Relaxed point defects in Hf4Li7CuO12 (P2)

Each is one defect in a periodic cell, named by the atoms that it adds and removes. Nearby atoms may have rearranged, and its site needn't be the most stable one. Unless it was free, the lattice is the bulk crystal's, which may come from another functional.

Hf in place of one O atom (Cu4Hf17Li28O47, charge -4, atomic moments summing to 1.6 μB), loosely relaxed in r2SCAN:
96
Lattice="4.1335 0 -9.9266 -10.7767 0 -0.0381 -3.3216 9.0123 -4.9823" pbc="T T T"
O -6.691 6.847 -13.713
O -9.123 8.412 -13.653
O -1.116 6.741 -13.577
O -3.921 8.287 -13.447
Li -3.116 6.58 -12.578
Hf -0.023 8.185 -12.469
Li -8.261 6.809 -12.402
Li -0.493 5.196 -12.241
Li -6.021 4.668 -12.148
Hf -5.629 7.871 -12.077
O -4.967 6.018 -11.914
Li -3.457 9.008 -11.805
O -1.759 8.621 -11.545
O -7.505 8.429 -11.41
O -4.682 3.537 -11.314
O -10.083 6.738 -11.269
O 0.653 3.803 -11.228
O -7.739 5.063 -11.168
O -2.316 5.169 -11.226
O -2.083 2.239 -11.133
Hf -4.224 5.491 -10.094
Cu -2.135 7.009 -10.1
Hf -6.491 0.854 -10.014
Li -3.882 2.247 -10.03
Li 1.296 2.278 -9.977
Hf -9.391 5.33 -9.952
Li -6.945 3.715 -9.856
Li -1.509 3.91 -9.894
Hf -1.322 0.75 -9.808
Li -9.393 8.329 -9.823
Cu -6.479 6.853 -9.586
Hf -4.238 8.334 -9.348
O -5.859 4.896 -8.868
O 2.567 0.635 -8.843
O -3.272 3.926 -8.763
O -0.289 5.015 -8.768
O -2.967 0.716 -8.665
O -5.769 2.19 -8.676
O -8.652 3.78 -8.706
O -0.302 2.119 -8.597
O -8.631 6.67 -8.587
O -11.091 8.487 -8.585
O -5.761 8.97 -8.119
Li 1.199 1.097 -7.818
Li -2.125 5.145 -7.667
Li -4.737 0.752 -7.595
Li -7.499 5.134 -7.612
Hf -4.87 3.662 -7.548
Hf -2.143 8.122 -7.511
Li -7.465 2.329 -7.395
Hf 0.424 3.658 -7.417
Li -10.279 6.918 -7.428
Hf -7.565 8.183 -7.443
Li -2.28 2.117 -7.266
Li -4.799 6.833 -7.067
O -1.287 6.622 -6.448
O -4.127 2.226 -6.277
O -9.345 2.269 -6.322
O -6.637 3.811 -6.324
O -1.299 3.759 -6.283
O -6.617 6.758 -6.269
O -6.877 0.655 -6.165
O -4.244 5.095 -6.187
O -9.332 8.324 -6.243
O -3.84 8.283 -6.158
O -9.675 5.083 -6.142
O -1.602 0.731 -6.006
Li -8.456 3.748 -5.197
Li -3.228 3.712 -5.135
Hf -8.599 0.744 -4.979
Li -5.966 2.173 -5.006
Hf -11.409 5.344 -4.99
Hf -5.925 5.265 -4.985
Hf -3.455 0.642 -4.898
Li -0.706 2.264 -4.898
Cu -3.305 6.65 -4.873
Cu -8.935 6.578 -4.792
Li -11.442 8.391 -4.788
Li -6.241 8.206 -4.702
O -7.656 5.067 -3.965
O -7.804 2.274 -3.86
O 0.458 0.909 -3.809
O -2.703 2.39 -3.845
O -2.374 5.168 -3.833
O -10.871 3.773 -3.696
O -5.127 0.729 -3.648
O -5.342 3.813 -3.639
Li -9.743 2.269 -2.617
Li -4.484 2.367 -2.56
Li -6.84 0.702 -2.499
Hf -7.149 3.645 -2.494
Hf -1.85 3.603 -2.546
Li -1.916 0.621 -1.628
O -8.967 0.673 -1.223
O -0.923 2.218 -1.227
O -3.675 0.62 -0.946

Hf in place of one O atom (Cu4Hf17Li28O47, charge +3, atomic moments summing to 0.8 μB), loosely relaxed in r2SCAN:
96
Lattice="4.1335 0 -9.9266 -10.7767 0 -0.0381 -3.3216 9.0123 -4.9823" pbc="T T T"
O -6.501 6.714 -13.582
O -9.262 8.335 -13.562
O -1.173 6.719 -13.529
O -3.785 8.612 -13.434
Hf -5.625 8.159 -12.493
Li -5.715 5.12 -12.412
Li -8.294 6.837 -12.36
Li -2.873 6.752 -12.365
Hf -0.227 8.121 -12.355
Li -0.376 5.157 -12.282
O -4.682 3.786 -11.346
O 0.728 3.84 -11.251
O -4.575 6.798 -11.276
O -7.264 8.315 -11.255
O -7.626 5.117 -11.172
O -10.046 6.773 -11.242
O -2.251 5.06 -11.107
O -2.044 8.336 -11.147
Li 1.414 2.344 -10.182
Hf -6.667 0.789 -9.955
Hf -1.281 0.818 -9.982
Li -1.141 3.8 -10.045
Hf -9.338 5.347 -9.984
Li -3.965 2.083 -9.928
Li -6.842 3.716 -9.872
Hf -4.04 5.119 -9.95
Cu -6.732 6.538 -9.841
Li -9.472 8.287 -9.817
Hf -3.995 8.101 -9.713
Cu -1.858 6.421 -9.273
O 2.462 0.545 -8.773
O -2.95 0.636 -8.774
O -0.458 2.327 -8.808
O -5.754 5.03 -8.784
O -0.26 5.195 -8.786
O -5.916 2.193 -8.669
O -8.682 3.784 -8.704
O -3.363 3.742 -8.61
O -8.528 6.722 -8.622
O -5.756 8.385 -8.625
O -11.18 8.491 -8.607
Li 0.877 1.082 -8.37
Li -2.352 2.391 -7.574
Li -7.695 2.303 -7.497
Hf -5.081 3.606 -7.455
Hf 0.371 3.696 -7.486
Li -7.703 5.104 -7.489
Li -5.129 0.649 -7.355
Li -10.26 6.793 -7.416
Hf -7.581 8.118 -7.423
Hf -1.99 8.238 -7.287
Li -2.516 5.044 -7.215
Li -4.862 6.77 -7.176
Li 0.013 0.594 -6.807
O 1.164 2.104 -6.367
O -3.855 8.296 -6.371
O -6.752 3.815 -6.257
O -1.316 3.804 -6.285
O -6.589 6.78 -6.275
O -9.257 8.244 -6.266
O -7.008 0.646 -6.162
O -4.22 2.189 -6.216
O -9.662 5.071 -6.195
O -4.291 5.089 -6.176
O -11.971 6.794 -6.235
O -1.585 0.574 -6.004
Li -8.576 3.824 -5.083
Hf -8.653 0.842 -4.984
Hf -3.41 0.846 -4.979
Li -6.074 2.241 -5.01
Hf -11.376 5.279 -4.995
Hf -5.994 5.308 -4.959
Cu -8.776 6.589 -4.962
Li -0.707 2.307 -4.926
Li -3.417 3.8 -4.887
Li -6.083 8.232 -4.895
Li -11.561 8.291 -4.762
Cu -3.382 6.66 -4.71
O -4.99 0.594 -3.753
O 0.395 0.606 -3.766
O -7.883 2.31 -3.844
O -2.328 5.117 -3.832
O -7.723 5.181 -3.83
O -2.541 2.244 -3.743
O -10.753 3.767 -3.7
O -5.337 3.799 -3.684
Li -6.772 0.717 -2.634
Li -4.381 2.339 -2.526
Li -9.78 2.384 -2.504
Hf -7.068 3.661 -2.52
Hf -1.694 3.667 -2.507
Li -1.764 0.714 -2.297
O -6.22 2.182 -1.343
O -3.63 0.647 -1.151
O -0.902 2.204 -1.228
O -9.017 0.726 -1.086

Hf in place of one O atom (Cu4Hf17Li28O47, charge +1, atomic moments summing to 0.7 μB), loosely relaxed in r2SCAN:
96
Lattice="4.1335 0 -9.9266 -10.7767 0 -0.0381 -3.3216 9.0123 -4.9823" pbc="T T T"
O -9.277 8.381 -13.582
O -1.136 6.638 -13.519
O -6.586 6.75 -13.548
O -3.903 8.284 -13.534
Li -8.366 6.833 -12.476
Li -5.589 5.146 -12.429
Li -2.966 6.937 -12.365
Hf -5.625 8.171 -12.408
Hf -0.212 8.174 -12.409
Li -0.642 5.431 -11.974
O -10.095 6.739 -11.254
O -7.384 8.371 -11.254
O -1.957 8.352 -11.272
O -4.702 3.848 -11.17
O 0.576 3.814 -11.224
O -4.691 6.776 -11.205
O 3.225 2.241 -11.09
O -7.655 5.101 -11.066
O -2.254 5.193 -11.046
Cu -6.699 6.668 -10.114
Li -9.297 8.327 -9.997
Hf -6.652 0.846 -9.891
Hf -1.263 0.771 -9.914
Li -3.991 2.071 -9.921
Hf -1.207 3.657 -9.889
Li -6.621 3.813 -9.911
Hf -9.388 5.331 -9.903
Hf -4.022 5.364 -9.892
Li 1.491 2.053 -9.838
Cu -1.412 6.914 -9.783
Li -4.061 8.355 -9.836
O -2.987 0.632 -8.732
O 2.409 0.639 -8.723
O -0.371 2.111 -8.566
O -5.808 2.258 -8.642
O -8.703 3.814 -8.625
O -5.59 5.11 -8.647
O -0.295 5.306 -8.585
O -8.609 6.746 -8.621
O -3.269 6.782 -8.571
O -11.347 8.39 -8.568
O -5.954 8.359 -8.611
Li -4.928 0.684 -7.477
Li -2.062 5.274 -7.516
Li -10.374 6.888 -7.454
Li -5.084 6.897 -7.549
Li 0.388 0.651 -7.408
Li -2.289 2.126 -7.373
Li -7.746 2.311 -7.401
Hf 0.377 3.648 -7.404
Li -7.83 5.166 -7.41
Hf -7.714 8.162 -7.449
Hf -2.314 8.233 -7.423
Hf -5.055 3.638 -7.314
O -4.061 2.216 -6.261
O -6.77 3.815 -6.25
O -6.694 6.763 -6.314
O -9.407 8.281 -6.314
O -4.079 8.427 -6.266
O -9.553 2.232 -6.167
O -1.315 3.828 -6.21
O -12.163 6.773 -6.241
O -7.024 0.646 -6.126
O -1.634 0.648 -6.099
O -9.665 5.112 -6.097
O -4.351 4.981 -5.859
Cu -3.397 6.702 -5.475
Li -2.947 3.588 -5.319
Li -5.943 8.333 -5.058
Hf -8.728 0.809 -4.978
Hf -11.375 5.333 -4.958
Hf -3.341 0.791 -4.93
Li -0.6 2.136 -4.9
Li -8.847 3.72 -4.884
Hf -6.268 5.346 -4.936
Cu -8.851 6.683 -4.888
Li -11.506 8.313 -4.901
Li -6.113 2.149 -4.827
Li -4.01 4.933 -3.951
O -5.047 0.665 -3.785
O 0.336 0.667 -3.76
O -7.947 2.244 -3.728
O -2.537 2.265 -3.714
O -7.871 5.122 -3.731
O -2.282 5.139 -3.737
O -10.756 3.793 -3.624
O -5.474 3.837 -3.585
Li -4.4 2.292 -2.568
Li -7.068 0.652 -2.456
Li -9.797 2.31 -2.511
Li -1.786 0.704 -2.377
Hf -7.135 3.611 -2.414
Hf -1.689 3.664 -2.426
O -6.309 2.1 -1.329
O -3.682 0.641 -1.161
O -9.107 0.679 -1.147

Hf in place of one O atom (Cu4Hf17Li28O47, charge -1, atomic moments summing to 0.9 μB), loosely relaxed in r2SCAN:
96
Lattice="4.1335 0 -9.9266 -10.7767 0 -0.0381 -3.3216 9.0123 -4.9823" pbc="T T T"
O -1.211 6.809 -13.602
O -9.293 8.316 -13.621
O -4.024 8.28 -13.592
O -6.638 6.708 -13.53
Li -5.401 5.118 -12.604
Li -2.857 6.884 -12.594
Li -8.36 6.846 -12.42
Hf -0.187 8.177 -12.42
Hf -5.697 8.009 -12.291
Li -0.406 5.148 -12.207
O -4.309 6.589 -11.602
O -2.086 8.611 -11.455
O -4.65 3.751 -11.325
O -7.564 8.488 -11.329
O -7.485 2.256 -11.163
O 0.732 3.806 -11.166
O -10.145 6.757 -11.249
O -2.13 2.193 -11.117
O -2.143 4.984 -11.106
O -7.701 5.16 -11.061
Hf -6.574 0.819 -9.979
Hf -4.093 5.236 -9.954
Cu -6.361 6.674 -9.997
Li -9.269 8.362 -10.004
Li -3.965 2.19 -9.93
Li 1.424 2.205 -9.941
Li -1.336 3.77 -9.867
Hf -9.38 5.381 -9.927
Hf -4.001 8.061 -9.899
Hf -1.385 0.776 -9.841
Li -6.859 3.762 -9.838
Cu -1.812 6.431 -9.484
O 2.493 0.673 -8.792
O -3.047 0.627 -8.682
O -5.799 4.896 -8.724
O -0.302 5.109 -8.727
O -5.778 2.145 -8.646
O -8.654 3.836 -8.642
O -3.286 3.778 -8.601
O -8.59 6.779 -8.624
O -11.27 8.449 -8.58
O -0.349 2.092 -8.526
Li 0.809 0.282 -8.39
O -5.9 8.567 -8.343
Li -4.858 0.688 -7.597
Li -7.481 5.167 -7.595
Li -10.372 6.927 -7.451
Li -5.042 6.947 -7.456
Hf -2.301 8.089 -7.478
Li -7.65 2.267 -7.432
Hf -4.972 3.588 -7.412
Hf 0.453 3.697 -7.399
Li -2.357 5.023 -7.355
Hf -7.704 8.211 -7.386
Li -2.349 2.283 -7.307
Li -0.013 1.09 -6.786
O -12.136 6.746 -6.271
O -6.695 6.732 -6.312
O -9.451 8.36 -6.279
O -7.035 0.648 -6.155
O -6.699 3.782 -6.244
O -1.281 3.799 -6.241
O -4.021 8.366 -6.242
O -1.63 0.728 -6.113
O -4.119 2.232 -6.127
O -9.505 2.322 -6.148
O -4.286 5.072 -6.114
O -9.697 5.16 -6.124
Li -5.693 8.234 -5.302
Li -8.53 3.744 -5.103
Cu -3.248 6.564 -5.135
Hf -11.421 5.298 -4.955
Hf -5.997 5.301 -4.966
Cu -8.673 6.633 -4.984
Hf -3.347 0.689 -4.932
Hf -8.657 0.787 -4.939
Li -5.972 2.137 -4.924
Li -11.453 8.287 -4.934
Li -0.706 2.316 -4.763
Li -3.467 3.705 -4.798
O -7.711 5.052 -3.856
O 0.305 0.673 -3.802
O -2.368 5.127 -3.761
O -5.035 0.656 -3.738
O -7.864 2.225 -3.749
O -2.507 2.262 -3.673
O -5.3 3.808 -3.653
O -10.764 3.812 -3.644
Li -4.337 2.288 -2.451
Li -9.741 2.379 -2.495
Hf -7.024 3.642 -2.467
Li -7.18 0.696 -2.374
Li -1.613 0.815 -2.41
Hf -1.71 3.699 -2.431
O -9.043 0.668 -1.211
O -3.73 0.624 -1.003

Hf in place of one O atom (Cu4Hf17Li28O47, charge -3, atomic moments summing to 0.8 μB), loosely relaxed in r2SCAN:
96
Lattice="4.1335 0 -9.9266 -10.7767 0 -0.0381 -3.3216 9.0123 -4.9823" pbc="T T T"
O -1.2 6.802 -13.639
O -9.265 8.325 -13.629
O -6.627 6.705 -13.503
O -4.079 8.305 -13.53
Li -2.881 6.821 -12.591
Li -5.619 5.105 -12.43
Li -8.331 6.873 -12.392
Hf -0.172 8.183 -12.418
Li -0.419 5.137 -12.219
Hf -5.667 8.024 -12.16
O -4.376 6.478 -11.613
O -2.091 8.553 -11.595
O -4.676 3.726 -11.295
O -7.563 8.464 -11.295
O 0.719 3.794 -11.163
O -2.129 4.964 -11.157
O -10.135 6.743 -11.249
O -2.128 2.198 -11.137
O 3.271 2.234 -11.132
O -7.689 5.113 -11.111
Hf -6.541 0.799 -10.014
Li -4.01 2.23 -9.953
Li 1.453 2.156 -9.962
Li -1.224 3.752 -9.969
Hf -4.045 5.299 -9.951
Hf -3.746 8.097 -10.016
Li -6.746 3.774 -9.922
Hf -9.315 5.381 -9.935
Li -9.39 8.39 -9.87
Hf -1.45 0.802 -9.789
Cu -6.136 6.907 -9.652
Cu -1.717 6.351 -9.489
O 2.52 0.672 -8.813
O -0.256 5.105 -8.753
O -5.791 2.174 -8.677
O -5.776 4.963 -8.739
O -3.082 0.655 -8.631
O -8.643 3.833 -8.638
O -3.293 3.771 -8.597
O -8.585 6.768 -8.592
O -11.161 8.503 -8.556
Li 0.839 0.142 -8.544
O -0.401 2.144 -8.548
O -6.001 8.623 -8.207
Li -4.85 0.685 -7.566
Li -7.47 5.177 -7.596
Hf -2.256 8.118 -7.612
Li -7.651 2.25 -7.459
Hf -4.974 3.587 -7.43
Hf 0.448 3.699 -7.401
Li -2.358 5.034 -7.367
Li -10.393 6.927 -7.427
Li -4.978 7.041 -7.432
Li -2.369 2.293 -7.284
Hf -7.758 8.212 -7.304
Li -0.037 1.053 -6.924
O -6.71 3.785 -6.273
O -1.292 3.826 -6.254
O -6.675 6.723 -6.322
O -12.116 6.757 -6.28
O -3.976 8.337 -6.271
O -7.035 0.652 -6.171
O -9.552 2.288 -6.181
O -9.505 8.356 -6.203
O -1.63 0.805 -6.088
O -4.151 2.215 -6.141
O -9.701 5.147 -6.118
O -4.278 5.051 -6.12
Li -5.639 8.22 -5.381
Cu -3.211 6.576 -5.206
Li -8.559 3.707 -5.09
Hf -8.752 0.701 -4.968
Hf -5.995 5.301 -4.982
Hf -3.347 0.665 -4.892
Li -6.059 2.105 -4.949
Hf -11.437 5.321 -4.95
Li -11.453 8.293 -4.925
Li -0.678 2.281 -4.813
Li -3.482 3.691 -4.821
Cu -8.835 6.619 -4.828
O -7.706 5.061 -3.889
O -7.912 2.235 -3.759
O -2.391 5.118 -3.771
O -5.06 0.66 -3.693
O -2.541 2.266 -3.694
O -5.321 3.793 -3.671
O 0.267 0.839 -3.643
O -10.786 3.818 -3.649
Li -1.395 0.793 -2.557
Li -9.728 2.335 -2.581
Li -4.411 2.303 -2.493
Hf -7.092 3.634 -2.495
Hf -1.732 3.665 -2.452
Li -7.213 0.732 -2.333
O -8.995 0.691 -1.188
O -3.765 0.558 -0.861

Hf in place of one O atom (Cu4Hf17Li28O47, charge -5, atomic moments summing to 2.4 μB), loosely relaxed in r2SCAN:
96
Lattice="4.1335 0 -9.9266 -10.7767 0 -0.0381 -3.3216 9.0123 -4.9823" pbc="T T T"
O -6.684 6.857 -13.717
O -9.122 8.425 -13.672
O -1.105 6.728 -13.61
O -3.958 8.273 -13.506
Hf -0.028 8.194 -12.485
Li -8.245 6.864 -12.395
Li -2.809 6.959 -12.266
Li -0.5 5.178 -12.245
Li -6.045 4.629 -12.098
Hf -5.568 7.847 -12.072
O -4.964 5.971 -11.971
O -1.827 8.652 -11.765
O -7.473 8.422 -11.443
O -4.642 3.536 -11.308
O -10.106 6.745 -11.272
O -2.05 2.235 -11.166
O 0.641 3.808 -11.222
O -2.287 5.116 -11.244
O 3.195 2.262 -11.125
O -7.759 5.071 -11.145
Hf -4.187 5.438 -10.171
Hf -6.488 0.877 -10.032
Li -3.835 2.216 -10.045
Li 1.328 2.253 -10.004
Li -1.533 3.872 -9.925
Hf -9.412 5.355 -9.949
Hf -1.321 0.728 -9.847
Li -6.996 3.732 -9.799
Li -9.48 8.349 -9.783
Cu -1.985 6.686 -9.619
Cu -6.317 6.872 -9.585
Hf -4.042 8.301 -9.512
O 2.581 0.64 -8.911
O -5.837 4.925 -8.872
O -3.276 3.843 -8.757
O -0.358 5.011 -8.805
O -2.969 0.761 -8.717
O -8.693 3.791 -8.692
O -0.269 2.049 -8.554
O -5.824 2.203 -8.648
O -8.713 6.666 -8.552
O -11.111 8.482 -8.586
O -5.728 8.848 -8.202
Li 1.355 1.205 -7.833
Li -4.711 0.738 -7.624
Hf -4.884 3.656 -7.551
Li -7.54 5.15 -7.588
Li -2.288 5.128 -7.524
Hf -7.584 8.165 -7.461
Hf -2.145 8.169 -7.469
Hf 0.372 3.673 -7.416
Li -10.274 6.955 -7.352
Li -2.358 2.137 -7.306
Li -7.391 2.299 -7.324
Li -4.837 6.961 -7.169
Li -0.197 0.402 -7.018
O -12.053 6.678 -6.396
O -4.152 2.217 -6.265
O -9.434 2.264 -6.287
O -6.647 3.803 -6.345
O -1.334 3.779 -6.277
O -6.628 6.74 -6.315
O -9.336 8.349 -6.284
O -6.947 0.633 -6.17
O -9.701 5.075 -6.154
O -4.238 5.097 -6.214
O -3.855 8.316 -6.171
O -1.663 0.77 -6.034
Li -8.482 3.674 -5.202
Li -3.308 3.681 -5.067
Hf -8.781 0.627 -5.024
Li -6.021 2.098 -5
Hf -11.403 5.345 -4.973
Hf -5.932 5.277 -5.005
Hf -3.421 0.596 -4.922
Cu -3.302 6.651 -4.917
Li -0.73 2.251 -4.84
Li -11.444 8.38 -4.809
Li -6.178 8.259 -4.75
Cu -8.888 6.473 -4.52
O -7.656 4.977 -4.028
O -7.856 2.22 -3.839
O -2.684 2.345 -3.8
O -2.389 5.16 -3.829
O -5.113 0.708 -3.685
O -10.877 3.78 -3.675
O -5.317 3.8 -3.681
O 0.429 0.927 -3.616
Li -9.632 2.281 -2.633
Li -4.473 2.324 -2.553
Hf -7.131 3.616 -2.559
Li -6.866 0.716 -2.54
Hf -1.862 3.621 -2.532
Li -1.874 0.686 -1.799
O -8.924 0.693 -1.174
O -3.66 0.637 -1.016

Hf in place of one Li atom (Cu4Hf17Li27O48, charge +3), loosely relaxed in r2SCAN:
96
Lattice="4.1335 0 -9.9266 -10.7767 0 -0.0381 -3.3216 9.0123 -4.9823" pbc="T T T"
O -6.571 6.785 -13.63
O -1.197 6.789 -13.598
O -9.32 8.378 -13.616
O -3.889 8.378 -13.571
Li -0.116 5.173 -12.499
Li -8.316 6.879 -12.462
Li -2.931 6.89 -12.451
Li -5.712 5.18 -12.401
Hf -5.632 8.159 -12.426
Hf -0.252 8.164 -12.4
O -4.68 6.739 -11.309
O -10.05 6.764 -11.296
O -7.353 8.397 -11.322
O 3.294 2.248 -11.153
O -4.574 3.711 -11.205
O 0.744 3.828 -11.244
O -1.967 8.366 -11.236
O -2.199 2.214 -11.116
O -7.609 5.139 -11.144
O -2.259 5.117 -11.113
Li -1.084 3.817 -10.055
Hf -6.8 0.752 -9.966
Hf -3.94 2.153 -9.96
Hf -9.333 5.336 -9.98
Hf -3.944 5.429 -9.958
Cu -1.174 6.649 -10.039
Li -9.338 8.331 -9.975
Li -3.947 8.422 -9.957
Hf -1.096 0.756 -9.949
Li 1.44 2.244 -9.94
Li -6.808 3.82 -9.864
Cu -6.718 6.654 -9.883
O -2.972 0.706 -8.865
O -5.69 2.218 -8.805
O -5.63 5.117 -8.806
O -0.282 5.139 -8.775
O 2.376 0.676 -8.736
O -0.41 2.249 -8.728
O -3.32 3.711 -8.711
O -8.64 3.828 -8.674
O -8.622 6.761 -8.661
O -5.92 8.365 -8.683
O -3.207 6.739 -8.611
O -11.318 8.398 -8.631
Hf 0.41 3.664 -7.469
Li -2.181 5.179 -7.517
Li -10.352 6.883 -7.491
Li -4.96 6.887 -7.47
Hf -7.636 8.163 -7.528
Hf -2.262 8.158 -7.487
Li 0.379 0.702 -7.399
Li -7.788 2.316 -7.411
Li -2.213 2.331 -7.351
Hf -5.033 3.732 -7.385
Li -7.789 5.174 -7.412
Li -5.2 0.665 -7.298
O -6.72 3.844 -6.302
O -1.31 3.83 -6.301
O -12.098 6.786 -6.325
O -6.694 6.791 -6.323
O -9.341 8.376 -6.343
O -4.003 8.377 -6.344
O -6.998 0.677 -6.183
O -1.631 0.683 -6.183
O 1.242 2.246 -6.212
O -4.179 2.262 -6.227
O -9.68 5.128 -6.191
O -4.295 5.149 -6.164
Cu -8.766 6.639 -5.054
Hf -8.7 0.841 -4.992
Hf -3.327 0.837 -4.995
Li -6.015 2.181 -4.997
Li -0.625 2.203 -4.976
Li -8.722 3.798 -5.007
Li -3.312 3.798 -4.979
Hf -11.404 5.312 -5.014
Hf -6.011 5.391 -4.999
Li -11.414 8.203 -5.005
Li -6.01 8.297 -5
Cu -3.27 6.637 -4.925
O -5.03 0.678 -3.81
O 0.382 0.682 -3.767
O -7.847 2.264 -3.764
O -7.729 5.149 -3.829
O -2.348 5.129 -3.8
O -2.493 2.247 -3.739
O -10.717 3.83 -3.689
O -5.308 3.844 -3.692
Li -6.828 0.665 -2.692
Li -1.629 0.702 -2.555
Li -9.817 2.33 -2.638
Li -4.239 2.313 -2.58
Hf -6.992 3.727 -2.603
Hf -1.664 3.669 -2.484
O -3.627 0.674 -1.218
O -9.057 0.709 -1.123

Hf in place of one Li atom (Cu4Hf17Li27O48, charge +2, atomic moments summing to 0.8 μB), loosely relaxed in r2SCAN:
96
Lattice="4.1335 0 -9.9266 -10.7767 0 -0.0381 -3.3216 9.0123 -4.9823" pbc="T T T"
O -6.572 6.786 -13.637
O -1.2 6.779 -13.593
O -9.292 8.375 -13.621
O -3.922 8.382 -13.577
Li -0.124 5.183 -12.51
Li -8.321 6.888 -12.471
Li -2.938 6.886 -12.471
Li -5.737 5.174 -12.363
Hf -5.644 8.168 -12.425
Hf -0.258 8.185 -12.446
O 0.75 3.829 -11.25
O -4.693 6.743 -11.311
O -10.062 6.767 -11.309
O -7.361 8.398 -11.315
O -1.971 8.383 -11.273
O -4.596 3.711 -11.187
O -2.196 2.225 -11.109
O -7.615 5.139 -11.141
O -2.261 5.128 -11.117
Cu -1.17 6.645 -10.105
Hf -6.675 0.787 -9.989
Hf -1.136 0.779 -9.953
Li -1.165 3.806 -10
Hf -9.357 5.341 -9.989
Hf -3.943 5.426 -9.95
Li -9.374 8.331 -9.957
Li -3.946 8.41 -9.957
Hf -4.036 2.156 -9.896
Li 1.472 2.185 -9.93
Li -6.852 3.819 -9.813
Cu -6.715 6.639 -9.815
O -2.999 0.715 -8.844
O 2.407 0.663 -8.774
O -5.636 5.125 -8.798
O -0.287 5.127 -8.766
O -0.397 2.239 -8.714
O -5.835 2.263 -8.666
O -8.63 3.838 -8.681
O -3.264 3.784 -8.69
O -8.634 6.769 -8.665
O -11.325 8.358 -8.678
O -5.94 8.371 -8.67
O -3.226 6.76 -8.626
Li -2.138 5.169 -7.563
Li -7.683 2.316 -7.462
Hf 0.434 3.657 -7.468
Li -10.373 6.867 -7.517
Hf -7.665 8.168 -7.513
Hf -2.269 8.173 -7.479
Li 0.414 0.697 -7.449
Hf -5.003 3.727 -7.403
Li -7.784 5.176 -7.397
Li -4.956 6.899 -7.449
Li -5.22 0.67 -7.261
Li -2.206 2.336 -7.341
O -4.03 8.364 -6.351
O -9.525 2.245 -6.254
O -1.287 3.822 -6.298
O -6.718 3.857 -6.274
O -12.091 6.764 -6.342
O -6.71 6.787 -6.319
O -9.367 8.371 -6.334
O -6.991 0.671 -6.187
O -1.637 0.68 -6.171
O -4.165 2.273 -6.215
O -9.662 5.122 -6.19
O -4.304 5.168 -6.126
Li -11.335 8.2 -5.068
Li -5.894 8.327 -5.095
Hf -8.693 0.823 -5.009
Hf -3.336 0.836 -4.991
Li -6.021 2.203 -4.982
Li -0.618 2.186 -4.981
Li -8.658 3.787 -5.037
Li -3.322 3.81 -4.971
Hf -11.393 5.305 -5.015
Hf -6.022 5.384 -4.991
Cu -8.749 6.616 -4.997
Cu -3.218 6.669 -5.006
O -5.036 0.675 -3.808
O 0.38 0.681 -3.788
O -7.853 2.252 -3.765
O -7.731 5.14 -3.804
O -2.34 5.126 -3.805
O -2.496 2.245 -3.732
O -10.717 3.83 -3.688
O -5.315 3.833 -3.677
Li -9.801 2.326 -2.66
Li -6.942 0.663 -2.611
Li -4.254 2.321 -2.569
Hf -7.001 3.702 -2.572
Li -1.643 0.698 -2.531
Hf -1.657 3.663 -2.485
O -11.593 2.248 -1.283
O -8.981 0.649 -1.236
O -3.651 0.682 -1.217

Hf in place of one Cu atom (Cu3Hf17Li28O48, charge +3), relaxed in r2SCAN:
96
Lattice="4.1335 0 -9.9266 -10.7767 0 -0.0381 -3.3216 9.0123 -4.9823" pbc="T T T"
O -6.552 6.786 -13.611
O -1.156 6.776 -13.622
O -9.262 8.386 -13.596
O -3.868 8.37 -13.591
Li -5.418 5.132 -12.589
Li -8.386 6.858 -12.572
Li -0.206 5.183 -12.49
Li -2.827 6.864 -12.512
Hf -5.582 8.241 -12.528
Hf -0.228 8.188 -12.424
O -4.565 3.84 -11.269
O 0.766 3.828 -11.26
O -10.066 6.763 -11.289
O -1.979 8.369 -11.281
O -7.454 2.274 -11.197
O -2.175 5.155 -11.167
O -7.275 8.226 -11.193
O -4.886 6.726 -11.125
O -7.611 5.2 -11.049
Hf -6.643 0.807 -9.966
Li -3.988 2.171 -9.982
Li -6.614 3.693 -9.988
Hf -9.51 5.271 -9.975
Hf -3.774 5.273 -9.954
Hf -6.643 6.645 -9.969
Cu -1.247 6.738 -9.955
Li -3.833 8.373 -10.031
Hf -1.254 0.868 -9.948
Li 1.48 2.175 -9.907
Li -1.255 3.754 -9.946
Li -9.458 8.372 -9.896
O -5.674 5.201 -8.885
O -2.962 0.67 -8.786
O 2.423 0.673 -8.759
O -8.394 6.724 -8.81
O -5.83 2.276 -8.74
O -0.454 2.259 -8.697
O -8.729 3.838 -8.659
O -0.336 5.155 -8.726
O -6.011 8.224 -8.74
O -11.309 8.369 -8.651
O -3.276 3.83 -8.633
O -3.223 6.765 -8.643
Li 0.483 0.701 -7.508
Li -7.706 2.327 -7.502
Li -2.297 2.343 -7.461
Hf -5.015 3.659 -7.469
Hf -2.283 8.188 -7.47
Li -5.094 0.701 -7.418
Hf 0.369 3.647 -7.417
Li -2.305 5.185 -7.404
Li -10.459 6.863 -7.421
Li -4.901 6.859 -7.362
Hf -7.706 8.241 -7.405
Li -7.866 5.129 -7.349
O -4.188 2.22 -6.258
O -6.713 3.853 -6.329
O -12.128 6.776 -6.313
O -6.735 6.786 -6.322
O -9.418 8.371 -6.341
O -4.025 8.385 -6.335
O -7.004 0.665 -6.165
O -1.648 0.667 -6.154
O 1.224 2.249 -6.198
O -1.33 3.837 -6.243
O -9.686 5.156 -6.199
O -4.312 5.151 -6.201
Hf -8.711 0.83 -5.003
Hf -3.322 0.903 -4.984
Li -6.046 2.18 -4.992
Li -0.6 2.182 -4.973
Li -8.712 3.786 -5.003
Li -3.321 3.876 -4.984
Hf -11.401 5.353 -4.998
Hf -6.022 5.351 -5.007
Cu -8.705 6.646 -5.011
Cu -3.325 6.663 -4.986
Li -11.435 8.342 -5.007
Li -5.99 8.344 -4.995
O -4.996 0.665 -3.815
O 0.358 0.665 -3.801
O -7.873 2.249 -3.767
O -7.737 5.156 -3.806
O -2.333 5.152 -3.765
O -2.458 2.221 -3.71
O -5.319 3.836 -3.723
O -10.709 3.854 -3.679
Li -7.135 0.701 -2.453
Li -1.557 0.703 -2.544
Li -9.718 2.323 -2.509
Li -4.349 2.343 -2.507
Hf -7.018 3.648 -2.548
Hf -1.63 3.659 -2.499
O -6.194 2.259 -1.267
O -9.065 0.672 -1.209
O -3.682 0.67 -1.183
